Relaxed point defects in Ba2HgWO6 (I4/m)

Each is one defect in a periodic cell, named by the atoms that it adds and removes. Nearby atoms may have rearranged, and its site needn't be the most stable one. Unless it was free, the lattice is the bulk crystal's, which may come from another functional.

O in place of one Hg atom (Ba12Hg5O37W6, charge -1, atomic moments summing to 0.9 μB), loosely relaxed in r2SCAN:
60
Lattice="2.9585 -8.8755 -4.3028 8.8755 -2.9585 4.3028 -2.9585 -8.8755 4.3028" pbc="T T T"
Ba 2.954 -11.748 -2.069
O 2.844 -8.74 -1.844
O 1.888 -16.296 -0.083
O 4.469 -9.989 -0.114
O 7.2 -7.742 -0.142
O 1.951 -4.62 -0.089
W 2.961 -14.781 -0.013
O 1.39 -13.648 0.03
O 4.084 -13.168 0.033
Hg 5.965 -11.871 -0.017
O 7.757 -10.408 -0.047
W 2.919 -8.852 0.014
Hg 5.944 -5.916 0.034
W 2.974 -3.003 0.018
O 7.359 -13.828 0.071
O 1.799 -10.415 0.056
O 4.049 -7.304 0.104
O 1.358 -7.727 0.196
O 1.482 -1.933 0.158
O 9.943 -13.123 0.406
O 8.91 -14.963 1.921
O 2.96 -14.806 1.901
O 8.752 -8.752 1.894
O 3.031 -8.953 1.995
Ba 5.912 -8.96 1.969
O 3.074 -3.169 1.956
Ba 2.817 -17.744 2.052
Ba 0.073 -14.859 2.122
Ba 2.897 -5.926 2.119
Ba 5.848 -14.735 2.191
Ba 2.977 -11.814 2.151
Ba -0.023 -8.925 2.199
O 5.991 -17.694 2.34
O 5.87 -11.79 2.307
Ba 8.881 -11.595 2.254
O 0.036 -11.769 2.404
O 0.024 -5.778 2.358
O 6.082 -5.741 2.489
O 7.935 -3.806 3.855
O 7.065 -10.196 4.12
O 7.547 -12.905 4.153
O 4.997 -7.709 4.193
W 5.915 -17.692 4.27
O 6.905 -16.048 4.304
Hg 8.848 -14.797 4.29
O 4.876 -13.355 4.332
O 1.687 -12.975 4.256
W 5.961 -11.792 4.288
Hg 2.928 -8.871 4.299
Hg 8.848 -8.791 4.307
O 1.616 -6.967 4.266
O 7.655 -6.81 4.32
W 5.878 -6.127 4.332
O 7.445 -18.706 4.366
O 4.381 -10.717 4.357
O 1.147 -10.313 4.42
O 6.173 -11.748 6.13
Ba 2.952 -11.801 6.402
Ba 5.976 -14.691 6.49
Ba 5.967 -9.066 6.58

O in place of one W atom (Ba12Hg6O37W5, charge -2), loosely relaxed in r2SCAN:
60
Lattice="2.9585 -8.8755 -4.3028 8.8755 -2.9585 4.3028 -2.9585 -8.8755 4.3028" pbc="T T T"
Ba 2.994 -11.802 -2.067
Ba 5.624 -8.854 -2.017
Ba 3.032 -6.027 -1.992
O 2.85 -8.936 -1.808
O 2.707 -9.092 -0.376
O 7.348 -8.024 -0.262
O 1.845 -4.39 -0.325
O 1.774 -10.133 -0.15
O 1.786 -16.235 -0.097
O 7.218 -13.809 -0.096
W 2.991 -14.754 0.002
O 4.062 -13.172 0.05
Hg 6.032 -11.937 -0.028
O 7.953 -10.662 -0.028
O 4.681 -10.333 -0.012
W 8.898 -8.986 -0.023
O 1.223 -7.321 -0.012
O 4.46 -7.036 0.009
O 1.194 -1.83 0.135
O 1.395 -13.505 0.151
O 8.784 -8.826 1.827
O 3.018 -14.894 1.869
Ba 2.942 -11.613 1.923
Ba 2.92 -6.089 1.901
O 2.886 -3.184 1.858
O 8.867 -14.676 2.003
Ba 5.608 -8.767 1.957
Ba 5.921 -14.886 2.085
Ba 0.229 -8.738 2.108
Ba 5.942 -3.065 2.123
Ba 8.961 -5.928 2.22
O 6.118 -18.049 2.278
Ba 8.919 -11.783 2.273
O 6.064 -12.126 2.378
O -0.008 -11.438 2.361
O 2.976 -8.891 2.371
O -0.123 -5.716 2.371
O 6.017 -6.001 2.483
O 7.036 -16.32 4.131
O 1.599 -12.655 4.136
O 1.55 -6.921 4.139
O 4.243 -11.137 4.152
O 6.819 -10.239 4.195
Hg 3.142 -14.671 4.29
O 4.994 -13.697 4.333
W 5.936 -11.876 4.26
W 0.01 -11.724 4.287
Hg 8.749 -8.72 4.3
Hg 8.781 -14.816 4.351
O 7.59 -12.913 4.44
Hg 3.001 -8.992 4.446
O 7.599 -6.928 4.418
W 5.911 -5.915 4.36
O 6.928 -4.296 4.364
O 7.6 -18.95 4.457
O 0.801 -10.043 4.513
O 4.976 -7.536 4.498
O 5.822 -11.849 6.178
Ba 5.968 -8.878 6.595
Hg 5.925 -11.863 8.53

Hg in place of one O atom (Ba12Hg7O35W6, charge +2), loosely relaxed in r2SCAN:
60
Lattice="2.9585 -8.8755 -4.3028 8.8755 -2.9585 4.3028 -2.9585 -8.8755 4.3028" pbc="T T T"
Ba 2.959 -11.758 -2.27
Ba 2.962 -5.852 -2.071
O 3.104 -8.994 -1.961
Ba 6.145 -9.059 -1.74
Hg 0.123 -11.908 -0.057
W 3.066 -8.887 -0.066
O 1.584 -7.654 -0.118
O 4.263 -7.392 -0.11
O 1.314 -1.831 -0.09
W 3.147 -14.44 0.006
O 1.329 -13.906 -0.03
O 7.01 -13.948 0.018
O 9.475 -13.073 0.042
O 3.952 -12.835 -0.049
Hg 6.099 -11.929 0.049
O 1.808 -10.369 -0.036
O 7.789 -10.403 -0.004
Hg -0.019 -5.842 0.039
O 1.803 -4.449 -0.01
Hg 1.814 -16.842 0.063
O 4.543 -10.069 0.125
O 7.484 -7.684 0.093
Ba 0.152 -9.014 1.772
O 8.797 -14.901 1.905
O 3.007 -14.593 1.884
O 2.964 -8.805 1.879
O 2.939 -2.872 1.902
O 8.921 -8.934 1.976
Ba 2.984 -5.956 1.99
Ba 5.968 -8.891 2.165
Ba 5.961 -14.825 2.334
Ba 8.839 -11.775 2.267
Ba 3.003 -11.664 2.252
O 5.992 -17.733 2.431
O 0.03 -11.775 2.35
O 5.876 -11.804 2.402
O 0.053 -5.854 2.418
O 5.788 -5.898 2.371
O 7.393 -13.072 4.235
O 7.457 -6.869 4.221
Hg 8.401 -3.295 4.199
Hg 2.983 -14.767 4.296
O 1.5 -12.895 4.291
W -0.034 -11.756 4.275
W 5.916 -11.829 4.32
O 7.162 -10.345 4.315
O 1.05 -10.149 4.291
Hg 2.865 -8.788 4.301
O 4.813 -7.63 4.26
O 1.591 -6.803 4.343
W 5.758 -5.987 4.282
O 7.566 -18.904 4.373
W 6.041 -17.772 4.369
O 7.182 -16.252 4.4
O 4.71 -13.322 4.364
O 4.427 -10.637 4.37
O 6.01 -11.832 6.242
Ba 2.889 -11.812 6.337
Ba 5.949 -14.836 6.359
Ba 5.874 -8.92 6.397

Hg in place of one O atom (Ba12Hg7O35W6, charge +4), loosely relaxed in r2SCAN:
60
Lattice="2.9585 -8.8755 -4.3028 8.8755 -2.9585 4.3028 -2.9585 -8.8755 4.3028" pbc="T T T"
Ba 3.026 -11.859 -2.245
Ba 6.072 -8.996 -1.978
Ba 2.87 -5.887 -2.039
O 3.303 -9.155 -1.935
O 1.274 -14.466 -0.184
O 1.6 -7.885 -0.225
Hg 0.203 -12.017 -0.078
O 1.443 -1.731 -0.141
O 7.008 -13.724 -0.05
O 3.965 -13.155 -0.049
Hg 6.026 -11.859 -0.018
O 1.861 -10.626 -0.027
O 7.717 -10.235 -0.007
W 3.123 -8.97 -0.03
O 4.289 -7.531 -0.017
Hg -0.001 -5.901 0.103
O 1.613 -4.483 0.092
O 4.336 -4.236 0.1
W 3.12 -14.69 0.211
O 4.567 -10.231 0.183
Hg 11.542 -12.09 0.265
O 4.274 -16.04 0.689
O 8.678 -14.707 1.823
Ba 0.347 -9.334 1.793
O 2.954 -8.925 1.881
O 8.907 -8.781 1.93
O 2.851 -2.856 1.887
O 2.668 -14.454 1.997
Ba 3.032 -5.932 2.011
Ba 6.022 -8.77 2.114
Ba 8.78 -11.775 2.199
Ba 3.084 -11.711 2.306
O 5.893 -5.703 2.299
O 5.968 -17.711 2.386
Ba 6.013 -14.693 2.389
O -0.017 -11.993 2.382
O 6.022 -11.58 2.47
O 0.273 -6.537 2.691
Hg -1.666 -7.601 3.058
O 4.627 -7.338 4
O 1.224 -10.395 4.229
Hg 2.843 -8.735 4.235
W 5.788 -5.789 4.19
W 6.013 -17.725 4.329
O 4.587 -16.376 4.284
O 7.295 -16.195 4.27
Hg 3.019 -14.754 4.302
O 7.386 -12.96 4.311
W -0.016 -11.827 4.294
W 5.972 -11.704 4.308
O 7.322 -6.866 4.278
O 6.636 -4.098 4.285
O 7.5 -18.895 4.36
O 4.713 -13.09 4.366
O 4.534 -10.436 4.409
O 7.234 -10.223 4.605
Ba 5.523 -8.498 6.132
Ba 2.975 -11.723 6.344
Ba 5.975 -14.779 6.396
O 5.892 -11.862 6.392

W in place of one Hg atom (Ba12Hg5O36W7, charge +4), loosely relaxed in r2SCAN:
60
Lattice="2.9585 -8.8755 -4.3028 8.8755 -2.9585 4.3028 -2.9585 -8.8755 4.3028" pbc="T T T"
W 2.957 -8.875 -4.297
O 3.006 -8.895 -2.329
Ba 2.96 -11.822 -2.211
Ba 2.933 -5.934 -2.162
O 1.555 -7.698 -0.158
Hg 5.958 -11.792 -0.098
O 1.827 -10.37 -0.146
O 4.496 -10.069 -0.1
O 4.199 -7.404 -0.096
O 1.51 -16.469 0.001
W 2.98 -14.78 0.014
O 1.467 -13.679 0.036
O 7.438 -13.496 -0.018
O 4.158 -13.371 0.033
O 7.832 -10.446 0.046
W 2.991 -8.883 0.037
W 8.884 -8.881 0.03
O 7.455 -7.741 0.008
O 1.625 -4.318 -0.016
O 1.247 -1.47 -0.048
O 2.944 -14.905 1.922
O 8.905 -14.681 1.881
O 2.99 -8.895 1.861
O 8.97 -8.948 1.936
O 2.821 -2.864 1.858
Ba 2.929 -17.738 2.107
Ba 8.923 -11.851 2.131
Ba 2.919 -11.838 2.125
Ba 5.95 -8.879 2.137
Ba 2.927 -5.892 2.148
Ba 5.921 -14.825 2.15
Ba -0.055 -8.853 2.176
Ba 5.943 -2.976 2.191
O 6.07 -17.859 2.445
O 5.871 -11.826 2.426
O -0.104 -11.746 2.367
O -0.03 -6.03 2.414
O 5.952 -5.801 2.387
W 5.882 -11.819 4.244
O 7.246 -16.379 4.314
Hg 2.963 -14.792 4.304
Hg 8.879 -14.768 4.288
O 1.426 -12.974 4.271
W 0.004 -11.833 4.272
O 1.04 -10.262 4.261
Hg 8.855 -8.893 4.308
O 4.728 -7.371 4.265
O 1.448 -7.221 4.319
O 7.428 -6.998 4.274
W 5.875 -5.957 4.288
O 7.39 -4.195 4.322
O 7.635 -19.214 4.373
O 4.686 -13.301 4.421
O 4.374 -10.647 4.404
O 7.03 -10.324 4.426
Hg 2.909 -8.934 4.389
O 7.322 -12.991 4.466
Ba 5.948 -14.78 6.462
Ba 5.921 -8.894 6.525
O 5.88 -11.785 6.668
